Relaxed structures from a DFT study of an O vacancy near the interface of Si2N2O on Si(001)

They can include metastable forms and reference structures, such as a clean host or a free molecule. Learned potentials proposed many of the starting structures, and made any amorphous part.

A periodic cell (H8N50O24Si161), relaxed in r2SCAN:
243
Lattice="11.5491 0 0 0 11.5491 0 -0.0578 0.2343 28.0609" pbc="T T T"
N 11.261 0.048 0.067
O 7.385 7.496 0.111
N 3.481 3.295 0.356
Si 9.49 3.907 0.715
Si 6.514 11.477 0.66
Si 1.315 0.266 0.815
Si 9.668 0.055 0.945
Si 5.075 3.674 0.933
Si 5.916 7.612 0.868
Si 1.382 7.742 0.924
Si 10.497 7.793 1.006
Si 2.057 3.994 1.136
Si 1.885 9.793 2.031
Si 5.795 1.785 2.105
Si 9.619 5.858 2.079
Si 5.951 9.632 2.091
Si 9.526 2.033 2.217
Si 5.583 5.691 2.188
Si 9.732 9.657 2.251
Si 1.619 2.032 2.358
Si 1.922 5.949 2.371
Si 7.64 5.796 3.447
Si 3.886 9.748 3.37
Si 3.767 1.886 3.454
Si 7.623 1.965 3.569
Si 11.468 5.764 3.598
Si 7.768 9.6 3.571
Si 0.077 9.743 3.606
Si 11.341 2.024 3.731
Si 3.825 5.914 3.692
Si 3.817 3.855 4.849
Si 7.67 3.912 4.885
Si 7.669 7.687 4.913
Si 11.523 7.759 4.91
Si 3.854 7.886 4.91
Si 3.815 11.583 4.878
Si 7.691 11.568 4.905
Si 11.501 0.065 5.01
Si 11.468 3.929 5.04
Si 5.747 0.052 6.248
Si 5.733 3.914 6.231
Si 1.916 0.062 6.292
Si 1.92 3.882 6.263
Si 9.535 3.92 6.332
Si 9.595 7.739 6.293
Si 1.913 7.779 6.268
Si 5.755 7.79 6.297
Si 9.569 11.584 6.333
Si 1.917 1.988 7.649
Si 5.755 1.998 7.605
Si 1.931 5.817 7.604
Si 5.725 5.823 7.624
Si 9.575 1.984 7.666
Si 9.58 5.828 7.683
Si 1.891 9.691 7.654
Si 5.754 9.716 7.658
Si 9.569 9.665 7.683
Si 3.842 2.016 8.992
Si 7.65 1.999 9.012
Si 11.525 1.993 8.995
Si 0.004 5.793 8.977
Si 3.816 5.808 9.008
Si 7.641 5.824 9.019
Si 3.824 9.709 9.018
Si 11.523 9.685 9.019
Si 7.65 9.714 9.051
Si 0.001 7.715 10.318
Si 3.823 7.747 10.328
Si -0.021 0.088 10.364
Si 3.834 0.121 10.367
Si 7.656 0.113 10.407
Si -0.009 3.894 10.397
Si 3.814 3.899 10.416
Si 7.657 3.897 10.411
Si 7.638 7.756 10.353
Si 9.609 7.724 11.632
Si 9.61 0.104 11.728
Si 1.91 0.161 11.725
Si 5.718 7.721 11.707
Si 1.914 7.755 11.691
Si 5.725 0.124 11.775
Si 1.891 3.897 11.815
Si 5.732 3.88 11.793
Si 9.609 3.891 11.763
Si 9.623 9.651 12.946
Si 1.905 9.738 12.955
Si 5.696 9.671 12.989
Si 5.749 5.814 13.119
Si 1.921 5.872 13.115
Si 9.574 5.859 13.059
Si 9.655 1.981 13.18
Si 1.888 1.996 13.263
Si 5.721 2.009 13.259
Si 7.669 9.54 14.208
Si 3.773 9.698 14.341
Si -0.002 9.825 14.28
Si 11.492 5.995 14.39
Si 7.735 1.941 14.534
Si 3.851 5.806 14.511
Si 7.681 5.781 14.476
Si 3.789 1.99 14.71
Si 11.516 2.043 14.694
Si 7.665 11.366 15.595
Si 3.782 7.806 15.726
Si 7.605 7.752 15.745
Si -0.022 8 15.672
Si 7.826 3.894 15.911
Si 0.001 4.196 15.852
Si 3.799 11.445 15.91
Si 11.44 11.496 15.942
Si 3.806 4.011 16.088
Si 9.562 8.227 16.927
Si 5.849 10.7 16.895
Si 1.856 7.873 17.083
Si 5.655 8.185 17.072
Si 5.897 3.69 17.226
Si 9.371 11.123 17.173
Si 9.744 4.429 17.334
Si 1.799 4.653 17.329
Si 1.829 11.111 17.259
O 9.288 1.021 17.993
N 1.689 6.313 18.033
N 1.909 9.452 17.982
N 9.114 9.599 18.071
N 6.085 2.211 18.259
H 10.094 3.355 18.287
O 5.327 7.287 18.449
O 1.495 3.514 18.492
Si 9.781 6.593 18.488
N 1.935 0.667 18.604
N 6.311 4.713 18.626
Si 6.16 0.512 18.718
N 8.277 7.169 19.125
Si 1.732 2.214 19.42
Si 5.512 5.994 19.439
Si 8.854 1.479 19.476
Si 6.645 3.279 19.501
Si 8.321 8.865 19.51
N 4.866 11.223 19.598
Si 3.323 0.351 19.709
Si 1.126 6.567 19.69
N 11.032 7.06 19.666
Si 1.668 9.46 19.688
N 7.502 0.5 19.867
O 6.834 9.405 19.946
N 3.378 2.06 19.962
N 8.248 3.039 19.955
N 4.118 5.147 20.007
H 7.935 6.688 19.953
O 0.092 9.665 20.04
N 2.125 7.918 20.344
O 10.127 1.187 20.433
N 2.535 10.633 20.605
Si 4.123 3.418 20.665
Si 10.862 8.417 20.748
Si 5.522 10.028 20.748
O 5.717 3.128 20.843
N 1.348 5.322 20.786
N 0.812 2.498 20.935
O 6.28 6.49 20.851
N 9.246 8.81 20.982
Si 3.007 5.477 21.251
N 4.747 8.606 21.439
Si 7.491 0.364 21.584
Si 10.845 2.085 21.582
Si 8.436 3.298 21.669
O 10.049 3.517 21.773
Si 1.342 3.91 21.785
Si 3.098 8.135 21.81
N 3.06 3.879 21.879
N 6.027 11.159 21.983
H 7.704 4.478 22.107
Si 5.932 7.48 22.125
O 0.004 8.218 22.21
Si 2.422 10.781 22.278
N 8.714 11.017 22.336
N 8.027 1.808 22.477
N 3.072 6.586 22.523
Si 8.711 9.341 22.528
O 3.604 0.196 22.721
N 7.191 8.513 22.778
O 1.06 11.415 22.819
N 2.615 9.264 22.991
Si 5.127 0.34 23.214
N 10.742 1.443 23.204
Si 9.118 0.758 23.404
N 5.151 2.051 23.38
H 6.023 2.561 23.405
N 0.799 4.28 23.429
N 5.393 6.43 23.491
H 6.787 8.866 23.647
Si 11.126 8.127 23.775
Si 0.786 1.066 23.877
O 7.967 6.089 23.872
N 2.165 2.119 23.966
Si 3.788 5.977 23.999
N 10.548 6.549 23.962
N 9.8 9.224 23.962
Si 3.847 2.607 24.293
N 3.478 4.316 24.441
Si 11.323 5.134 24.419
Si 6.553 6.065 24.639
Si 1.867 3.682 24.667
Si 2.248 9.385 24.652
Si 9.225 5.974 24.838
N 5.403 11.372 24.81
N 0.904 8.272 24.884
H 1.903 10.749 24.921
N 8.482 11.607 24.893
N 9.882 4.381 25.015
H 5.239 10.422 25.116
O 6.538 4.577 25.284
O 0.495 0.601 25.411
N 3.221 6.792 25.414
Si 9.365 10.181 25.373
O 6.518 7.286 25.734
O 3.494 9.299 25.76
N 0.684 5.551 25.871
Si 1.527 7.002 25.885
N 4.092 2.071 25.959
Si 5.393 0.99 26.063
N 6.824 1.998 26.138
O 8.285 9.277 26.242
N 9.771 1.753 26.317
N 1.598 3.233 26.328
O 8.943 6.705 26.261
Si 10.837 0.341 26.436
Si 8.22 1.029 26.354
Si 9.759 3.445 26.437
Si 6.86 3.664 26.61
Si 7.786 7.793 26.626
Si 3.572 7.939 26.662
Si 2.902 2.412 27.131
Si 0.789 4.43 27.252
N 8.364 3.896 27.362
N 2.01 7.671 27.407
O 5.42 11.666 27.448
O 5.766 4.246 27.607
H 10.083 8.2 27.643
O 2.355 0.98 27.742
N 10.78 3.998 27.692
O 4.742 7.987 27.735
N 8.107 0.294 27.979

A periodic cell (H8N50O24Si161, charge +1, net moment 1 μB), relaxed in r2SCAN:
243
Lattice="11.5491 0 0 0 11.5491 0 -0.0578 0.2343 28.0609" pbc="T T T"
O 7.358 7.338 0.153
N 3.442 3.244 0.356
Si 1.246 0.211 0.724
Si 6.478 11.498 0.709
Si 9.464 3.995 0.776
Si 5.039 3.656 0.904
Si 5.882 7.568 0.885
Si 1.357 7.705 0.913
Si 9.658 0.051 0.954
Si 10.477 7.778 1.014
Si 2.025 3.962 1.13
Si 1.842 9.767 1.996
Si 5.775 1.799 2.118
Si 5.942 9.612 2.083
Si 9.536 2.049 2.205
Si 5.542 5.66 2.197
Si 9.584 5.895 2.155
Si 9.728 9.649 2.249
Si 1.561 1.98 2.308
Si 1.892 5.919 2.369
Si 3.861 9.745 3.342
Si 3.724 1.873 3.431
Si 7.595 5.804 3.476
Si 7.622 1.975 3.56
Si 11.457 5.764 3.625
Si 7.756 9.605 3.568
Si 0.067 9.737 3.608
Si 11.33 2.021 3.735
Si 3.789 5.894 3.697
Si 3.785 3.836 4.847
Si 7.658 3.911 4.892
Si 7.647 7.699 4.924
Si 11.516 7.76 4.923
Si 3.831 7.883 4.893
Si 3.798 11.574 4.861
Si 7.682 11.574 4.898
Si 11.488 0.06 5.009
Si 11.463 3.923 5.05
Si 5.733 0.053 6.235
Si 5.712 3.903 6.223
Si 1.906 0.058 6.288
Si 1.908 3.876 6.277
Si 9.527 3.915 6.335
Si 9.582 7.739 6.296
Si 1.906 7.78 6.273
Si 5.731 7.798 6.294
Si 9.558 11.58 6.332
Si 5.744 1.993 7.602
Si 1.926 5.817 7.607
Si 5.711 5.821 7.612
Si 1.909 1.979 7.653
Si 9.569 1.978 7.666
Si 9.575 5.826 7.683
Si 1.886 9.692 7.657
Si 5.74 9.72 7.655
Si 9.56 9.664 7.685
Si 3.836 2.012 8.993
Si 7.643 1.995 9.008
Si 11.519 1.989 8.997
Si 0 5.793 8.98
Si 3.812 5.809 9.008
Si 7.631 5.822 9.01
Si 3.817 9.713 9.022
Si 7.64 9.714 9.048
Si 11.517 9.683 9.02
Si 0.001 7.715 10.323
Si 3.822 7.748 10.329
Si 7.634 7.754 10.347
Si 3.832 0.122 10.371
Si 7.652 0.111 10.405
Si 11.526 0.086 10.366
Si -0.008 3.892 10.395
Si 3.812 3.898 10.413
Si 7.655 3.895 10.403
Si 9.606 7.724 11.631
Si 9.609 0.103 11.725
Si 1.909 0.163 11.727
Si 5.719 7.721 11.707
Si 1.917 7.756 11.697
Si 5.726 0.125 11.776
Si 1.892 3.896 11.814
Si 5.732 3.879 11.786
Si 9.608 3.891 11.757
Si 9.626 9.653 12.944
Si 1.911 9.743 12.959
Si 5.703 9.673 12.987
Si 5.753 5.811 13.112
Si 1.927 5.867 13.119
Si 9.577 5.857 13.057
Si 9.661 1.982 13.174
Si 1.894 1.998 13.265
Si 5.726 2.013 13.254
Si 7.675 9.545 14.21
Si 3.784 9.701 14.341
Si 0.001 9.831 14.28
Si 11.496 5.995 14.391
Si 7.742 1.944 14.526
Si 3.864 5.797 14.511
Si 7.682 5.774 14.471
Si -0.028 2.049 14.693
Si 3.799 1.992 14.71
Si 7.676 11.377 15.594
Si 7.612 7.747 15.733
Si 3.792 7.804 15.715
Si -0.01 8.004 15.668
Si 7.842 3.889 15.91
Si 0.01 4.199 15.858
Si 3.828 11.45 15.912
Si 11.454 11.504 15.944
Si 3.831 4.003 16.098
Si 9.569 8.223 16.909
Si 5.877 10.698 16.914
Si 1.873 7.877 17.076
Si 5.665 8.179 17.057
Si 5.93 3.652 17.241
Si 1.857 11.114 17.244
Si 9.383 11.137 17.167
Si 9.753 4.433 17.343
Si 1.817 4.661 17.323
O 9.286 1.008 18.038
N 1.692 6.321 18.034
N 1.95 9.457 17.973
N 9.114 9.604 18.042
N 6.137 2.183 18.301
H 10.074 3.361 18.312
O 5.332 7.259 18.423
O 1.516 3.515 18.483
Si 9.779 6.606 18.489
N 1.964 0.661 18.602
N 6.338 4.685 18.636
Si 6.206 0.488 18.762
N 8.277 7.184 19.127
Si 1.76 2.213 19.397
Si 5.511 5.968 19.405
Si 8.867 1.454 19.526
Si 6.667 3.269 19.537
Si 8.308 8.886 19.462
N 4.892 11.232 19.628
Si 3.349 0.356 19.706
Si 1.117 6.584 19.683
N 11.03 7.098 19.672
Si 1.697 9.481 19.673
H 7.917 6.708 19.949
O 6.816 9.401 19.908
N 7.54 0.466 19.96
N 3.398 2.061 19.962
N 8.255 3.006 20.033
N 4.112 5.132 19.98
O 0.117 9.721 19.988
N 2.109 7.933 20.346
O 10.136 1.153 20.493
N 2.573 10.638 20.616
Si 4.134 3.422 20.661
Si 10.876 8.492 20.706
N 1.347 5.328 20.772
O 6.265 6.45 20.824
Si 5.531 10.018 20.753
N 0.835 2.504 20.909
O 5.725 3.138 20.874
N 9.258 8.914 20.92
Si 3.008 5.478 21.226
N 4.728 8.596 21.415
Si 10.884 2.108 21.565
Si 7.518 0.355 21.682
Si 8.462 3.281 21.737
O 10.074 3.524 21.79
Si 1.354 3.916 21.763
Si 3.083 8.133 21.805
N 3.069 3.886 21.877
N 6.041 11.144 22.018
Si 5.893 7.445 22.071
H 7.709 4.439 22.195
O -0.007 8.356 22.193
Si 2.461 10.768 22.287
N 3.065 6.581 22.506
Si 8.681 9.271 22.476
N 8.683 10.982 22.55
N 8.106 1.78 22.593
N 7.139 8.504 22.646
O 1.09 11.414 22.8
O 3.627 11.706 22.828
N 2.623 9.251 23.004
Si 5.162 0.342 23.248
N 10.825 1.476 23.192
N 5.163 2.056 23.399
H 6.022 2.589 23.405
N 0.794 4.24 23.404
H 6.704 8.97 23.446
Si 9.285 0.76 23.463
N 5.383 6.42 23.467
Si 11.127 8.137 23.744
Si 0.849 1.07 23.848
O 7.957 6.175 23.807
N 10.596 6.544 23.851
N 9.671 9.043 23.944
N 2.187 2.122 23.986
Si 3.779 5.983 23.984
Si 3.853 2.621 24.303
Si 11.322 5.128 24.361
N 3.469 4.326 24.46
Si 6.558 6.078 24.601
Si 1.853 3.699 24.681
Si 9.241 6.07 24.733
Si 2.241 9.391 24.659
N 5.557 11.393 24.84
N 0.88 8.29 24.878
H 1.898 10.761 24.917
N 9.839 4.467 24.96
Si 8.609 9.918 24.988
H 5.343 10.45 25.147
O 6.582 4.585 25.237
N 9.153 11.592 25.274
O 0.42 0.582 25.359
N 3.216 6.827 25.38
O 6.512 7.254 25.74
N 0.73 5.518 25.792
O 3.469 9.326 25.788
Si 1.523 7.004 25.85
N 4.09 2.059 25.96
Si 5.42 1.018 26.09
N 6.858 2.027 26.145
O 8.975 6.753 26.186
Si 10.751 0.732 26.348
N 1.544 3.2 26.332
N 9.714 2.06 26.392
O 8.239 9.243 26.426
Si 8.264 1.144 26.506
Si 9.682 3.738 26.468
Si 6.841 3.722 26.606
Si 7.759 7.709 26.683
Si 3.557 7.943 26.66
Si 2.872 2.383 27.122
Si 0.785 4.458 27.243
N 8.291 4.083 27.414
N 1.991 7.64 27.391
O 5.656 4.224 27.531
O 5.414 11.704 27.473
O 2.307 0.934 27.679
N 10.729 4.258 27.695
O 4.736 7.974 27.725
H 10.044 8.153 27.655
N 11.094 0.268 27.965
N 8.085 0.353 28.042

A periodic cell (H8N50O24Si161, charge +2), relaxed in r2SCAN:
243
Lattice="11.5491 0 0 0 11.5491 0 -0.0578 0.2343 28.0609" pbc="T T T"
N 11.425 0.172 0.133
O 7.322 7.505 0.083
N 3.475 3.182 0.38
Si 6.631 11.483 0.707
Si 9.475 4.058 0.794
Si 5.084 3.642 0.892
Si 1.33 7.617 0.885
Si 5.853 7.621 0.873
Si 1.458 0.112 0.999
Si 9.825 0.101 0.988
Si 10.466 7.818 1.004
Si 2.082 3.914 1.192
Si 5.879 1.807 2.107
Si 1.91 9.623 2.096
Si 5.991 9.633 2.101
Si 9.611 2.094 2.216
Si 5.574 5.676 2.164
Si 9.589 5.943 2.17
Si 9.807 9.688 2.279
Si 1.703 1.965 2.447
Si 1.913 5.894 2.381
Si 3.931 9.726 3.392
Si 3.858 1.901 3.494
Si 7.606 5.83 3.483
Si 7.698 2.008 3.57
Si 11.473 5.76 3.633
Si 7.814 9.618 3.574
Si 3.833 5.907 3.687
Si 0.115 9.683 3.67
Si 11.391 2.018 3.766
Si 7.728 0.043 4.897
Si 3.856 3.868 4.874
Si 7.695 3.937 4.902
Si 7.687 7.717 4.936
Si 3.89 7.872 4.924
Si 3.85 11.576 4.887
Si 11.533 0.047 5.026
Si -0.004 7.728 4.971
Si 11.496 3.926 5.066
Si 5.784 0.061 6.247
Si 1.949 0.07 6.3
Si 1.952 3.892 6.277
Si 5.765 3.932 6.251
Si 9.559 3.928 6.346
Si 9.607 7.731 6.323
Si 1.951 7.777 6.291
Si 5.78 7.803 6.319
Si 9.595 11.58 6.338
Si 5.776 2.006 7.606
Si 1.965 5.821 7.622
Si 5.758 5.836 7.641
Si 1.94 1.996 7.653
Si 9.596 1.986 7.664
Si 9.602 5.826 7.706
Si 1.92 9.699 7.661
Si 5.777 9.732 7.666
Si 9.588 9.669 7.692
Si -0.004 2.004 8.992
Si 3.864 2.029 8.991
Si 7.672 2.008 9.008
Si 0.032 5.802 8.985
Si 3.846 5.82 9.019
Si 7.665 5.829 9.035
Si -0.003 9.694 9.019
Si 3.847 9.726 9.024
Si 7.671 9.724 9.056
Si 0.022 7.727 10.319
Si 3.844 7.762 10.329
Si -0.004 0.1 10.357
Si 3.851 0.138 10.365
Si 7.674 0.126 10.401
Si 0.012 3.902 10.395
Si 3.835 3.909 10.416
Si 7.677 3.9 10.412
Si 7.659 7.768 10.353
Si 9.627 7.739 11.628
Si 9.627 0.121 11.717
Si 1.925 0.18 11.715
Si 5.739 7.736 11.701
Si 1.933 7.772 11.69
Si 5.744 0.145 11.763
Si 1.909 3.909 11.81
Si 5.75 3.889 11.786
Si 9.629 3.903 11.758
Si 9.634 9.671 12.93
Si 1.916 9.761 12.944
Si 9.587 5.872 13.049
Si 5.713 9.694 12.966
Si 5.766 5.827 13.102
Si 1.933 5.885 13.107
Si 5.737 2.025 13.248
Si 9.672 1.995 13.17
Si 1.903 2.011 13.255
Si 7.679 9.562 14.188
Si 3.793 9.726 14.313
Si 0.004 9.857 14.26
Si 11.502 6.019 14.379
Si 7.749 1.958 14.517
Si 3.87 5.822 14.489
Si 7.691 5.784 14.461
Si 3.806 2.006 14.693
Si -0.019 2.063 14.682
Si -0.014 8.035 15.647
Si 7.673 11.389 15.576
Si 3.796 7.833 15.685
Si 7.6 7.764 15.707
Si 0.006 4.216 15.836
Si 7.838 3.899 15.903
Si 3.821 11.464 15.89
Si 11.445 11.52 15.93
Si 3.834 4.027 16.061
Si 9.552 8.251 16.873
Si 5.866 10.7 16.877
Si 1.878 7.918 17.036
Si 5.658 8.188 17.038
Si 5.912 3.672 17.218
Si 1.847 11.115 17.216
Si 9.369 11.149 17.154
Si 9.75 4.439 17.325
Si 1.825 4.681 17.27
O 9.261 1.013 18.037
N 1.715 6.355 17.969
N 1.932 9.48 17.983
N 9.093 9.617 18.036
N 6.076 2.192 18.277
H 10.071 3.388 18.319
O 1.535 3.525 18.431
Si 9.758 6.621 18.427
O 5.319 7.274 18.414
N 1.936 0.644 18.588
N 6.309 4.689 18.634
Si 6.152 0.491 18.715
N 8.261 7.188 19.097
Si 1.726 2.204 19.326
Si 5.506 5.987 19.397
Si 8.273 8.887 19.435
Si 8.809 1.442 19.514
Si 6.609 3.261 19.52
Si 1.122 6.647 19.582
N 11.03 7.142 19.583
N 4.839 11.221 19.581
Si 3.311 0.366 19.704
Si 1.684 9.525 19.685
N 7.466 0.466 19.932
N 3.35 2.066 19.95
H 7.919 6.7 19.918
O 6.787 9.403 19.932
N 8.202 3 20.002
N 4.116 5.15 19.999
O 0.11 9.751 20.049
N 2.104 7.965 20.325
O 10.046 1.118 20.519
Si 4.084 3.43 20.644
N 1.336 5.378 20.642
Si 10.86 8.476 20.667
Si 5.47 10.036 20.726
N 2.546 10.684 20.674
N 0.731 2.508 20.791
O 6.267 6.496 20.811
O 5.671 3.118 20.871
N 9.241 8.887 20.898
Si 2.967 5.499 21.193
Si 10.821 2.095 21.548
Si 1.255 3.949 21.542
N 4.697 8.62 21.453
Si 7.423 0.366 21.649
Si 8.389 3.279 21.699
O 10.004 3.513 21.771
N 2.956 3.888 21.818
Si 3.039 8.15 21.804
N 5.93 11.18 22.004
Si 5.891 7.475 22.065
H 7.655 4.45 22.157
O 11.495 8.218 22.158
Si 8.66 9.294 22.419
Si 2.393 10.797 22.35
N 8.004 1.788 22.548
N 3.026 6.582 22.496
N 8.586 10.98 22.517
N 7.117 8.559 22.691
O 1.06 11.509 22.874
N 2.497 9.241 23.006
O 3.539 11.671 23.034
N 0.677 4.3 23.144
N 10.728 1.498 23.198
H 6.563 9.237 23.216
Si 5.105 0.348 23.299
H 5.82 2.675 23.318
Si 9.164 0.788 23.432
N 5.39 6.401 23.416
N 5.043 2.055 23.492
Si 11.118 8.023 23.708
O 7.93 6.193 23.808
Si 3.813 5.996 23.931
N 10.53 6.472 23.902
N 9.717 9.076 23.894
Si 0.706 1.106 23.955
N 2.019 2.256 24.186
Si 11.19 4.983 24.24
Si 1.844 3.945 24.33
N 3.489 4.33 24.398
Si 3.762 2.59 24.471
Si 6.525 6.03 24.579
Si 2.108 9.274 24.672
Si 9.176 6.032 24.776
N 0.868 8.026 24.84
N 5.597 11.381 24.852
N 9.744 4.405 24.957
Si 8.906 10.006 25.027
H 1.508 10.535 24.987
N 8.846 11.663 25.079
O 6.594 4.54 25.212
H 5.355 10.453 25.181
O 0.3 0.541 25.427
N 3.258 6.743 25.373
N 0.941 5.06 25.578
O 6.412 7.174 25.742
Si 1.567 6.748 25.796
O 3.34 9.264 25.789
Si 5.52 1.008 26.111
N 4.071 1.976 26.066
O 8.029 9.27 26.125
N 6.974 2.01 26.187
O 8.92 6.797 26.183
Si 8.444 1.109 26.508
N 9.908 2.04 26.516
Si 9.672 3.719 26.5
Si 6.866 3.696 26.608
Si 7.659 7.734 26.603
Si 3.495 7.886 26.661
Si -0.053 1.378 26.778
N 1.216 2.59 26.904
Si 2.896 2.15 27.339
Si 0.789 4.212 27.334
N 8.295 4.096 27.434
N 1.935 7.433 27.351
O 5.646 4.203 27.488
O 5.569 11.663 27.47
H 10 8.238 27.649
N 10.713 4.415 27.654
O 4.656 8 27.741
O 2.61 0.653 27.949
N 8.26 0.3 28.034

A periodic cell (H8N50O24Si161, charge +2), relaxed in r2SCAN:
243
Lattice="11.5491 0 0 0 11.5491 0 -0.0578 0.2343 28.0609" pbc="T T T"
N 11.433 0.188 0.134
O 7.344 7.591 0.079
N 3.482 3.178 0.38
Si 6.652 11.48 0.674
Si 9.476 4.033 0.785
Si 9.827 0.116 0.943
Si 5.09 3.638 0.883
Si 1.371 7.6 0.858
Si 5.874 7.642 0.857
Si 1.458 0.121 0.987
Si 2.084 3.905 1.173
Si 10.498 7.76 1.22
Si 5.881 1.797 2.092
Si 5.58 5.683 2.141
Si 1.906 9.616 2.07
Si 5.976 9.645 2.088
Si 9.598 2.079 2.217
Si 9.551 5.885 2.22
Si 9.744 9.694 2.251
Si 1.71 1.964 2.445
Si 1.923 5.881 2.369
Si 3.921 9.719 3.381
Si 3.863 1.893 3.485
Si 7.571 5.815 3.51
Si 7.686 1.997 3.569
Si 11.491 5.766 3.641
Si 0.107 9.627 3.635
Si 7.775 9.613 3.579
Si 3.845 5.906 3.677
Si 11.387 2.003 3.751
Si 3.858 3.862 4.863
Si 7.681 3.916 4.915
Si 7.676 7.711 4.943
Si 3.884 7.868 4.918
Si 3.837 11.569 4.876
Si 7.714 11.588 4.9
Si 11.537 7.714 4.989
Si 11.504 11.571 4.995
Si 11.485 3.902 5.062
Si 5.765 11.597 6.245
Si 1.951 3.891 6.263
Si 5.751 3.921 6.259
Si 9.551 3.926 6.346
Si 9.595 7.725 6.33
Si 1.952 7.771 6.295
Si 5.768 7.798 6.322
Si 1.929 11.593 6.279
Si 9.583 11.564 6.331
Si 1.916 1.98 7.632
Si 5.764 1.994 7.606
Si 1.957 5.81 7.621
Si 5.751 5.83 7.643
Si 9.595 1.975 7.658
Si 9.595 5.82 7.71
Si 1.913 9.691 7.663
Si 5.769 9.726 7.67
Si 9.58 9.662 7.696
Si -0.012 1.999 8.991
Si 3.845 2.017 8.982
Si 7.664 1.998 9.002
Si 0.026 5.797 8.986
Si 3.839 5.811 9.02
Si 7.658 5.823 9.038
Si -0.01 9.689 9.021
Si 3.84 9.721 9.027
Si 7.663 9.719 9.059
Si 0.017 7.722 10.321
Si 3.836 7.755 10.33
Si -0.008 0.095 10.359
Si 3.841 0.132 10.366
Si 7.67 0.121 10.401
Si 0.006 3.897 10.396
Si 3.824 3.897 10.412
Si 7.672 3.893 10.41
Si 7.654 7.762 10.355
Si 9.623 7.734 11.63
Si 9.622 0.118 11.72
Si 1.918 0.177 11.72
Si 5.734 7.73 11.702
Si 1.927 7.769 11.693
Si 5.739 0.145 11.763
Si 1.903 3.906 11.813
Si 5.744 3.879 11.785
Si 9.623 3.898 11.759
Si 9.632 9.667 12.933
Si 1.913 9.756 12.947
Si 5.708 9.691 12.964
Si 5.762 5.821 13.102
Si 1.93 5.882 13.111
Si 9.582 5.868 13.052
Si 9.669 1.992 13.174
Si 1.899 2.009 13.259
Si 5.734 2.019 13.252
Si 7.676 9.56 14.191
Si 3.792 9.725 14.316
Si 0.001 9.855 14.266
Si 11.498 6.017 14.384
Si 7.748 1.955 14.524
Si 3.868 5.821 14.493
Si 7.687 5.783 14.465
Si 3.803 2.004 14.7
Si -0.023 2.062 14.688
Si 7.672 11.385 15.581
Si 3.798 7.834 15.69
Si 7.598 7.766 15.713
Si -0.019 8.033 15.654
Si 0.005 4.215 15.841
Si 7.837 3.9 15.908
Si 3.82 11.46 15.893
Si 11.444 11.519 15.935
Si 3.835 4.026 16.066
Si 9.549 8.258 16.886
Si 5.865 10.704 16.888
Si 1.877 7.917 17.041
Si 5.659 8.192 17.048
Si 5.912 3.675 17.229
Si 1.847 11.114 17.224
Si 9.368 11.149 17.167
Si 9.749 4.442 17.329
Si 1.827 4.681 17.278
O 9.261 1.026 18.022
N 1.721 6.355 17.968
N 1.93 9.478 17.981
N 9.098 9.62 18.046
N 6.079 2.2 18.278
H 10.072 3.386 18.315
O 1.538 3.522 18.431
Si 9.767 6.625 18.436
O 5.322 7.275 18.415
N 1.945 0.648 18.585
N 6.314 4.696 18.634
Si 6.159 0.499 18.727
N 8.271 7.191 19.102
Si 1.73 2.203 19.337
Si 5.511 5.991 19.407
Si 8.817 1.456 19.508
Si 6.618 3.268 19.527
Si 8.296 8.889 19.473
Si 1.134 6.65 19.588
N 11.042 7.141 19.577
N 4.851 11.218 19.585
Si 3.322 0.364 19.706
Si 1.688 9.52 19.69
N 7.477 0.476 19.916
H 7.93 6.701 19.922
N 3.357 2.066 19.952
N 8.21 3.012 20.005
N 4.121 5.149 20
O 6.806 9.399 19.953
O 0.116 9.737 20.053
N 2.128 7.962 20.32
O 10.067 1.136 20.49
N 1.346 5.381 20.645
Si 4.09 3.428 20.652
Si 10.862 8.466 20.683
Si 5.495 10.04 20.749
N 2.549 10.683 20.664
N 0.737 2.509 20.798
O 6.275 6.5 20.813
O 5.678 3.123 20.872
N 9.25 8.873 20.928
Si 2.977 5.501 21.198
Si 1.258 3.952 21.543
N 4.72 8.619 21.455
Si 7.458 0.363 21.642
Si 10.821 2.091 21.556
Si 8.396 3.273 21.714
O 10.012 3.516 21.775
N 2.96 3.89 21.821
Si 3.067 8.155 21.803
N 5.96 11.19 21.995
Si 5.928 7.486 22.075
O -0.015 8.171 22.145
H 7.67 4.455 22.167
Si 2.413 10.805 22.342
N 8.643 10.995 22.449
N 3.053 6.585 22.498
Si 8.699 9.311 22.482
N 8.013 1.788 22.555
N 7.178 8.506 22.721
O 1.079 11.507 22.874
N 2.528 9.252 23.003
O 3.562 11.704 22.98
N 0.682 4.31 23.146
N 10.732 1.492 23.198
Si 5.13 0.354 23.279
H 5.867 2.658 23.401
N 5.424 6.405 23.436
Si 9.159 0.742 23.452
N 5.054 2.064 23.486
H 6.805 8.826 23.615
Si 11.129 8.051 23.702
Si 0.707 1.108 23.943
Si 3.84 5.996 23.93
O 7.958 6.197 23.906
N 10.553 6.492 23.937
N 9.77 9.107 23.898
N 2.027 2.26 24.183
Si 11.191 4.993 24.239
Si 1.855 3.948 24.321
N 3.501 4.332 24.396
Si 3.772 2.589 24.46
Si 6.536 5.978 24.609
Si 2.128 9.282 24.666
N 0.904 8.024 24.822
N 5.598 11.404 24.831
Si 9.219 6.091 24.856
N 9.759 4.439 24.995
H 1.527 10.541 24.991
H 5.668 10.439 25.121
N 8.858 11.629 25.063
O 6.583 4.467 25.19
Si 9.259 9.958 25.324
O 0.323 0.548 25.425
N 3.282 6.733 25.38
N 0.956 5.059 25.587
Si 1.584 6.749 25.77
O 6.403 7.047 25.836
O 3.352 9.264 25.793
O 7.888 9.255 25.945
Si 5.528 0.998 26.097
N 4.083 1.977 26.062
N 6.986 1.992 26.203
O 8.981 6.889 26.258
H 10.311 9.805 26.35
Si 8.464 1.071 26.438
N 9.915 2.042 26.529
Si 9.681 3.715 26.508
Si 6.874 3.67 26.603
Si 7.641 7.787 26.573
Si 3.511 7.886 26.649
Si -0.047 1.383 26.762
N 1.226 2.59 26.909
Si 2.907 2.147 27.324
Si 0.796 4.217 27.314
N 1.941 7.427 27.34
N 8.3 4.1 27.439
O 5.661 4.193 27.489
O 5.573 11.648 27.459
N 10.724 4.406 27.675
O 4.647 8.004 27.76
N 8.277 0.282 28.007
O 2.62 0.655 27.955
